Relaxed structures from a DFT study of these cases:
- MoO2Cl2 adsorbed on a full inhibitor layer of (3-aminopropyl)triethoxysilane (bound by APTES + H* → SiC7H18NO2* + C2H6O; 1.4 per nm²) on amorphous SiO2 with 4.1 OH per nm²
- the reaction O-H* + MoO2Cl2 → O-MoO2Cl* + HCl at a full inhibitor layer of (3-aminopropyl)triethoxysilane (bound by APTES + H* → SiC7H18NO2* + C2H6O; 1.4 per nm²) on amorphous SiO2 with 4.1 OH per nm²
- the reaction [C7H17NO2Si]H* + MoO2Cl2 → [C7H17NO2Si]MoO2Cl* + HCl at a full inhibitor layer of (3-aminopropyl)triethoxysilane (bound by APTES + H* → SiC7H18NO2* + C2H6O; 1.4 per nm²) on amorphous SiO2 with 4.1 OH per nm²
- MoO2Cl2 adsorbed on a full inhibitor layer of (3-aminopropyl)triethoxysilane (bound by APTES + H* → SiC7H18NO2* + C2H6O; 1.4 per nm²), less one molecule per cell, on amorphous SiO2 with 4.1 OH per nm²
- the reaction O-H* + MoO2Cl2 → O-MoO2Cl* + HCl at a full inhibitor layer of (3-aminopropyl)triethoxysilane (bound by APTES + H* → SiC7H18NO2* + C2H6O; 1.4 per nm²), less one molecule per cell, on amorphous SiO2 with 4.1 OH per nm²
- the reaction [C7H17NO2Si]H* + MoO2Cl2 → [C7H17NO2Si]MoO2Cl* + HCl at a full inhibitor layer of (3-aminopropyl)triethoxysilane (bound by APTES + H* → SiC7H18NO2* + C2H6O; 1.4 per nm²), less one molecule per cell, on amorphous SiO2 with 4.1 OH per nm²

They can include metastable forms and reference structures, such as a clean host or a free molecule. Learned potentials proposed many of the starting structures, and made any amorphous part.

A slab (C7Cl2H29MoNO64Si30), relaxed in r2SCAN+rVV10 with the first 34 atoms held:
134
Lattice="12.0481 0 0 -0.1842 12.0409 0 0 0 27.5" pbc="T T F"
H 6.495 8.504 6
H 1.397 2.37 6.221
H 5.891 4.253 6.189
H 11.44 11.547 6.235
O 0.269 11.591 6.618
O 0.771 2.226 6.933
O 8.161 3.645 7.092
H 10.633 4.226 7.212
Si 6.606 3.958 7.436
Si 6.571 8.685 7.449
Si 0.771 0.764 7.654
O 7.192 10.182 7.743
H 2.94 4.14 7.884
Si 9.444 3.98 8.027
O 5.941 2.668 8.148
O 7.549 7.546 8.092
O 5.076 8.57 8.086
O 2.237 0.405 8.21
O 6.488 5.182 8.481
O 9.145 0.083 8.704
O 11.695 0.874 8.784
O 9.067 5.368 8.81
O 3.884 10.753 8.875
O 9.703 2.679 8.951
Si 7.654 6.183 8.968
Si 7.948 10.878 9
Si 3.326 0.06 9.347
Si 10.2 1.178 9.301
Si 4.285 9.267 9.312
O 8.806 9.659 9.647
O 2.968 8.441 9.835
O 6.863 11.426 10.101
O 5.329 9.28 10.562
O 2.308 11.819 10.685
Si 3.018 4.292 9.328
O 3.017 5.886 9.468
O 4.474 1.162 9.66
Si 5.366 2.512 9.665
O 4.384 3.741 9.993
O 1.803 3.577 10.132
O 7.312 6.457 10.519
Si 2.851 7.023 10.571
O 6.55 2.623 10.783
O 10.326 1.081 10.902
O 1.392 6.811 11.248
Si 9.179 9.48 11.223
O 11.724 3.251 11.527
O 10.647 10.041 11.509
Si 1.293 3.307 11.647
O 4.128 7.031 11.584
O 9.003 7.968 11.739
Si 7.079 11.488 11.709
Si 10.464 2.328 11.924
O 9.045 3.162 11.861
Si 4.967 8.398 11.923
O 7.953 0.854 12.044
Si 7.585 2.419 12.014
Si 7.663 7.076 11.964
Si 2 0.287 12.136
O 8.134 10.341 12.113
O 1.96 1.928 12.218
O 0.307 11.831 12.338
O 6.404 7.956 12.519
O 1.664 4.594 12.596
Si 1.132 6.139 12.703
O 5.827 11.345 12.718
Si 11.412 10.621 12.809
O 3.977 9.259 12.86
O 7.989 5.934 13.039
O 11.652 6.162 13.262
O 0.24 9.367 13.322
O 2.725 11.608 13.269
O 10.751 1.825 13.42
O 7.036 2.767 13.494
O 1.9 7.169 13.711
H 9.281 3.826 13.849
O 10.375 11.266 13.895
Si 3.351 10.268 13.965
H 7.863 10.191 14.28
Si 1.121 8.471 14.351
Si 5.921 11.32 14.379
Si 10.274 0.718 14.512
H 4.171 5.406 14.605
Si 8.456 5.727 14.579
O 9.109 4.233 14.706
O 8.725 1.061 14.8
Si 11.268 6.485 14.836
O 6.158 0.787 14.933
Si 7.327 1.892 14.87
H 1.913 4.077 14.858
O 9.684 6.742 14.94
O 2.26 9.482 14.88
O 7.142 10.401 14.881
O 4.534 10.726 14.942
H 5.008 3.954 15.14
H 2.918 2.711 15.326
O 0.039 7.802 15.359
C 4.53 4.872 15.494
O 7.252 5.919 15.593
C 2.372 3.581 15.71
O 11.816 5.202 15.684
O 11.159 0.866 15.855
H 0.751 2.389 16.096
O 7.183 2.773 16.207
H 7.914 3.372 16.388
C 3.344 4.516 16.408
Si 5.789 5.931 16.356
O 5.157 7.424 16.371
H 10.814 1.482 16.523
N 1.269 3.117 16.591
H 2.825 5.429 16.722
H 6.045 9.229 16.765
H 3.579 9.378 17.245
H 3.718 4.042 17.322
C 5.518 8.448 17.314
H 1.673 2.656 17.403
O 10.584 3.123 17.421
Mo 11.549 4.52 17.426
Cl 9.197 8.678 17.721
H 8.098 5.103 17.846
O 6.049 5.426 17.876
H 9.762 7.526 17.902
O 10.525 5.777 17.954
C 4.276 8.981 17.984
H 6.208 8.039 18.057
C 7.237 4.961 18.51
H 3.776 8.194 18.552
H 7.122 3.889 18.696
H 4.542 9.785 18.674
Cl 0.923 4.548 19.222
H 7.614 6.773 19.615
C 7.468 5.708 19.803
H 8.36 5.324 20.3
H 6.616 5.584 20.472

A slab (C7ClH28MoNO64Si30), relaxed in r2SCAN+rVV10 with the first 34 atoms held:
132
Lattice="12.0481 0 0 -0.1842 12.0409 0 0 0 27.5" pbc="T T F"
H 6.495 8.504 6
H 1.397 2.37 6.221
H 5.891 4.253 6.189
H 11.44 11.547 6.235
O 0.269 11.591 6.618
O 0.771 2.226 6.933
O 8.161 3.645 7.092
H 10.633 4.226 7.212
Si 6.606 3.958 7.436
Si 6.571 8.685 7.449
Si 0.771 0.764 7.654
O 7.192 10.182 7.743
H 2.94 4.14 7.884
Si 9.444 3.98 8.027
O 5.941 2.668 8.148
O 7.549 7.546 8.092
O 5.076 8.57 8.086
O 2.237 0.405 8.21
O 6.488 5.182 8.481
O 9.145 0.083 8.704
O 11.695 0.874 8.784
O 9.067 5.368 8.81
O 3.884 10.753 8.875
O 9.703 2.679 8.951
Si 7.654 6.183 8.968
Si 7.948 10.878 9
Si 3.326 0.06 9.347
Si 10.2 1.178 9.301
Si 4.285 9.267 9.312
O 8.806 9.659 9.647
O 2.968 8.441 9.835
O 6.863 11.426 10.101
O 5.329 9.28 10.562
O 2.308 11.819 10.685
Si 3.017 4.292 9.329
O 3.012 5.886 9.472
O 4.474 1.162 9.661
Si 5.366 2.513 9.665
O 4.384 3.742 9.993
O 1.802 3.577 10.134
O 7.316 6.455 10.521
Si 2.848 7.025 10.574
O 6.549 2.625 10.785
O 10.325 1.079 10.902
Si 9.181 9.48 11.222
O 1.39 6.815 11.255
O 11.723 3.249 11.528
O 10.652 10.037 11.502
Si 1.292 3.308 11.648
O 4.125 7.033 11.587
O 9.004 7.969 11.741
Si 7.08 11.489 11.707
Si 10.465 2.326 11.925
O 9.047 3.162 11.86
Si 4.967 8.398 11.923
O 7.953 0.855 12.045
Si 7.586 2.421 12.014
Si 7.665 7.077 11.966
Si 2.001 0.289 12.136
O 8.138 10.344 12.112
O 1.961 1.929 12.219
O 0.306 11.833 12.335
O 6.404 7.955 12.518
O 1.66 4.595 12.598
Si 1.128 6.141 12.71
O 5.828 11.345 12.716
Si 11.415 10.618 12.802
O 3.978 9.26 12.861
O 7.993 5.941 13.047
O 11.65 6.168 13.275
O 0.25 9.368 13.314
O 2.724 11.609 13.269
O 10.751 1.821 13.419
O 7.044 2.769 13.496
O 1.901 7.17 13.716
H 9.3 3.833 13.847
O 10.372 11.255 13.887
Si 3.352 10.27 13.964
Si 1.124 8.474 14.35
H 7.864 10.209 14.263
Si 5.921 11.321 14.375
Si 10.279 0.708 14.508
H 4.195 5.394 14.593
Si 8.468 5.731 14.585
O 9.129 4.24 14.704
O 8.73 1.053 14.797
H 1.947 4.036 14.837
O 6.163 0.787 14.931
Si 7.336 1.889 14.869
Si 11.271 6.492 14.852
O 2.262 9.485 14.883
O 7.142 10.394 14.872
O 4.535 10.728 14.943
O 9.685 6.759 14.952
H 5.032 3.95 15.148
H 2.967 2.691 15.336
O 0.038 7.818 15.362
C 4.547 4.869 15.49
O 7.267 5.91 15.606
C 2.402 3.558 15.702
O 11.82 5.217 15.701
O 11.167 0.835 15.848
H 0.79 2.357 16.089
O 7.198 2.768 16.207
H 7.939 3.352 16.396
C 3.355 4.516 16.396
Si 5.799 5.93 16.356
O 5.179 7.429 16.36
H 10.857 1.489 16.501
N 1.298 3.094 16.579
H 2.82 5.427 16.688
H 5.992 9.261 16.779
H 3.722 4.061 17.322
C 5.507 8.446 17.318
H 3.53 9.283 17.274
H 1.701 2.643 17.398
O 10.612 3.052 17.386
Mo 11.527 4.488 17.425
H 8.058 4.95 17.848
O 6.045 5.452 17.887
O 10.448 5.672 17.966
H 6.22 8.05 18.049
C 4.247 8.911 18.007
C 7.196 4.904 18.523
H 3.788 8.091 18.563
H 6.99 3.853 18.745
H 4.475 9.718 18.707
Cl 0.909 4.55 19.214
H 7.766 6.707 19.552
C 7.509 5.673 19.784
H 8.362 5.221 20.293
H 6.653 5.665 20.46

A slab (C7Cl2H29MoNO64Si30), relaxed in r2SCAN+rVV10 with the first 34 atoms held:
134
Lattice="12.0481 0 0 -0.1842 12.0409 0 0 0 27.5" pbc="T T F"
H 6.495 8.504 6
H 1.397 2.37 6.221
H 5.891 4.253 6.189
H 11.44 11.547 6.235
O 0.269 11.591 6.618
O 0.771 2.226 6.933
O 8.161 3.645 7.092
H 10.633 4.226 7.212
Si 6.606 3.958 7.436
Si 6.571 8.685 7.449
Si 0.771 0.764 7.654
O 7.192 10.182 7.743
H 2.94 4.14 7.884
Si 9.444 3.98 8.027
O 5.941 2.668 8.148
O 7.549 7.546 8.092
O 5.076 8.57 8.086
O 2.237 0.405 8.21
O 6.488 5.182 8.481
O 9.145 0.083 8.704
O 11.695 0.874 8.784
O 9.067 5.368 8.81
O 3.884 10.753 8.875
O 9.703 2.679 8.951
Si 7.654 6.183 8.968
Si 7.948 10.878 9
Si 3.326 0.06 9.347
Si 10.2 1.178 9.301
Si 4.285 9.267 9.312
O 8.806 9.659 9.647
O 2.968 8.441 9.835
O 6.863 11.426 10.101
O 5.329 9.28 10.562
O 2.308 11.819 10.685
Si 3.02 4.309 9.333
O 3.019 5.901 9.488
O 4.471 1.164 9.66
Si 5.368 2.513 9.673
O 4.386 3.746 9.99
O 1.803 3.623 10.158
O 7.297 6.458 10.516
Si 2.841 7.033 10.598
O 6.515 2.605 10.837
O 10.353 1.105 10.898
Si 9.188 9.453 11.21
O 1.403 6.806 11.313
O 10.676 9.992 11.429
O 11.707 3.306 11.522
O 4.118 7.052 11.613
Si 1.27 3.347 11.661
O 8.999 7.947 11.736
Si 7.116 11.486 11.704
O 9.03 3.175 11.791
Si 10.45 2.374 11.91
Si 4.97 8.413 11.928
O 8.009 0.841 12.014
Si 7.614 2.404 12.021
Si 7.655 7.06 11.967
Si 1.995 0.319 12.118
O 8.161 10.33 12.109
O 1.936 1.955 12.214
O 0.304 11.847 12.283
O 6.404 7.961 12.524
O 1.635 4.592 12.669
Si 11.473 10.574 12.701
O 5.878 11.37 12.741
Si 1.12 6.146 12.779
O 3.995 9.299 12.867
O 7.948 5.907 13.04
O 0.384 9.358 13.143
O 11.651 6.208 13.347
O 2.73 11.665 13.259
O 10.775 1.812 13.38
O 7.139 2.654 13.553
O 1.92 7.169 13.782
O 10.429 11.156 13.817
H 5.475 4.477 13.925
Si 3.349 10.326 13.948
H 3.413 3.228 14.057
H 4.186 5.61 14.231
Si 1.14 8.518 14.309
H 7.849 10.053 14.264
Si 10.407 0.631 14.409
Si 5.967 11.257 14.389
Si 8.439 5.825 14.593
C 4.758 4.792 14.69
O 8.864 0.867 14.802
O 9.189 4.416 14.848
O 9.588 6.965 14.818
Si 7.512 1.762 14.892
Si 11.179 6.651 14.884
O 2.255 9.545 14.863
O 7.108 10.224 14.855
O 4.535 10.769 14.934
C 3.814 3.614 14.998
O 6.308 0.686 15.05
H 1.26 2.725 15.054
O -0.031 8.003 15.293
H 4.36 2.793 15.468
H 2.207 4.951 15.529
O 11.481 0.814 15.622
H 8.835 3.84 15.553
O 7.177 6.067 15.565
H 4.28 8.03 15.552
C 2.652 4.018 15.9
N 1.603 2.996 15.974
O 11.622 5.563 15.976
H 11.073 4.778 16.128
Si 5.725 5.515 16.103
H 11.613 0.086 16.242
O 7.656 2.681 16.191
H 5.739 8.528 16.424
C 4.771 8.031 16.533
H 6.928 3.232 16.603
H 5.044 0.778 16.669
H 3.004 4.214 16.915
O 4.985 6.675 16.944
O 10.861 3.148 17.102
O 5.982 4.32 17.214
H 3.757 9.762 17.298
Mo 0.414 2.647 17.443
Cl 4.2 0.842 17.642
H 2.937 8.229 17.64
C 3.91 8.717 17.563
Cl 0.558 0.539 18.383
H 4.394 8.675 18.54
O 1.047 3.67 18.61
C 6.36 4.642 18.584
H 7.179 5.367 18.56
H 7.65 2.932 18.85
H 5.497 5.116 19.053
H 5.954 2.654 19.29
C 6.765 3.381 19.303
H 7 3.62 20.341

A slab (C7ClH28MoNO64Si30), relaxed in r2SCAN+rVV10 with the first 34 atoms held:
132
Lattice="12.0481 0 0 -0.1842 12.0409 0 0 0 27.5" pbc="T T F"
H 6.495 8.504 6
H 1.397 2.37 6.221
H 5.891 4.253 6.189
H 11.44 11.547 6.235
O 0.269 11.591 6.618
O 0.771 2.226 6.933
O 8.161 3.645 7.092
H 10.633 4.226 7.212
Si 6.606 3.958 7.436
Si 6.571 8.685 7.449
Si 0.771 0.764 7.654
O 7.192 10.182 7.743
H 2.94 4.14 7.884
Si 9.444 3.98 8.027
O 5.941 2.668 8.148
O 7.549 7.546 8.092
O 5.076 8.57 8.086
O 2.237 0.405 8.21
O 6.488 5.182 8.481
O 9.145 0.083 8.704
O 11.695 0.874 8.784
O 9.067 5.368 8.81
O 3.884 10.753 8.875
O 9.703 2.679 8.951
Si 7.654 6.183 8.968
Si 7.948 10.878 9
Si 3.326 0.06 9.347
Si 10.2 1.178 9.301
Si 4.285 9.267 9.312
O 8.806 9.659 9.647
O 2.968 8.441 9.835
O 6.863 11.426 10.101
O 5.329 9.28 10.562
O 2.308 11.819 10.685
Si 3.023 4.309 9.333
O 3.021 5.902 9.487
O 4.47 1.165 9.661
Si 5.368 2.513 9.673
O 4.388 3.747 9.99
O 1.806 3.624 10.158
O 7.298 6.457 10.517
Si 2.843 7.033 10.597
O 6.517 2.608 10.834
O 10.352 1.101 10.898
Si 9.185 9.454 11.211
O 1.404 6.804 11.311
O 10.675 9.989 11.43
O 11.709 3.304 11.515
O 4.117 7.053 11.615
Si 1.271 3.346 11.659
O 8.997 7.948 11.737
Si 7.109 11.484 11.707
O 9.035 3.174 11.78
Si 10.453 2.373 11.905
Si 4.97 8.414 11.928
O 7.999 0.843 12.021
Si 7.617 2.409 12.018
Si 7.654 7.06 11.967
Si 1.993 0.319 12.117
O 8.163 10.334 12.109
O 1.935 1.954 12.215
O 0.302 11.846 12.279
O 6.402 7.96 12.525
O 1.633 4.59 12.67
Si 11.472 10.574 12.699
O 5.87 11.356 12.739
Si 1.118 6.146 12.776
O 3.991 9.295 12.868
O 7.947 5.908 13.042
O 0.383 9.357 13.144
O 11.649 6.209 13.347
O 2.723 11.662 13.258
O 10.783 1.815 13.376
O 7.158 2.679 13.55
O 1.918 7.168 13.779
O 10.433 11.158 13.82
H 5.472 4.46 13.918
Si 3.348 10.326 13.947
H 3.423 3.2 14.068
H 4.183 5.597 14.212
Si 1.14 8.517 14.308
H 7.854 10.086 14.303
Si 10.412 0.635 14.406
Si 5.957 11.272 14.395
Si 8.441 5.822 14.592
C 4.755 4.784 14.679
O 8.873 0.873 14.803
O 9.587 6.968 14.817
Si 7.515 1.765 14.881
O 9.203 4.421 14.856
Si 11.177 6.652 14.883
O 2.253 9.545 14.863
O 7.088 10.228 14.869
O 4.525 10.775 14.938
O 6.31 0.706 15.016
C 3.811 3.611 15.005
H 1.248 2.726 15.059
O -0.03 8.002 15.294
H 4.351 2.801 15.503
H 8.822 3.83 15.538
H 2.184 4.951 15.458
H 4.261 8.005 15.544
O 11.489 0.818 15.62
O 7.18 6.049 15.57
C 2.634 4.041 15.874
N 1.596 3.009 15.973
O 11.612 5.558 15.975
H 11.045 4.783 16.108
Si 5.721 5.506 16.094
H 11.622 0.084 16.232
O 7.674 2.69 16.18
H 5.729 8.516 16.394
C 4.764 8.017 16.518
H 6.931 3.218 16.584
H 2.966 4.285 16.885
O 4.986 6.665 16.942
O 10.85 3.131 17.119
O 5.943 4.294 17.193
H 3.749 9.749 17.274
Mo 0.413 2.664 17.447
H 2.944 8.215 17.648
C 3.913 8.709 17.553
Cl 0.629 0.557 18.374
H 4.41 8.68 18.524
O 1.037 3.7 18.611
C 6.253 4.544 18.59
H 7.165 5.147 18.646
H 7.271 2.665 18.89
H 5.43 5.123 19.011
H 5.525 2.616 19.201
C 6.426 3.223 19.296
H 6.611 3.398 20.357
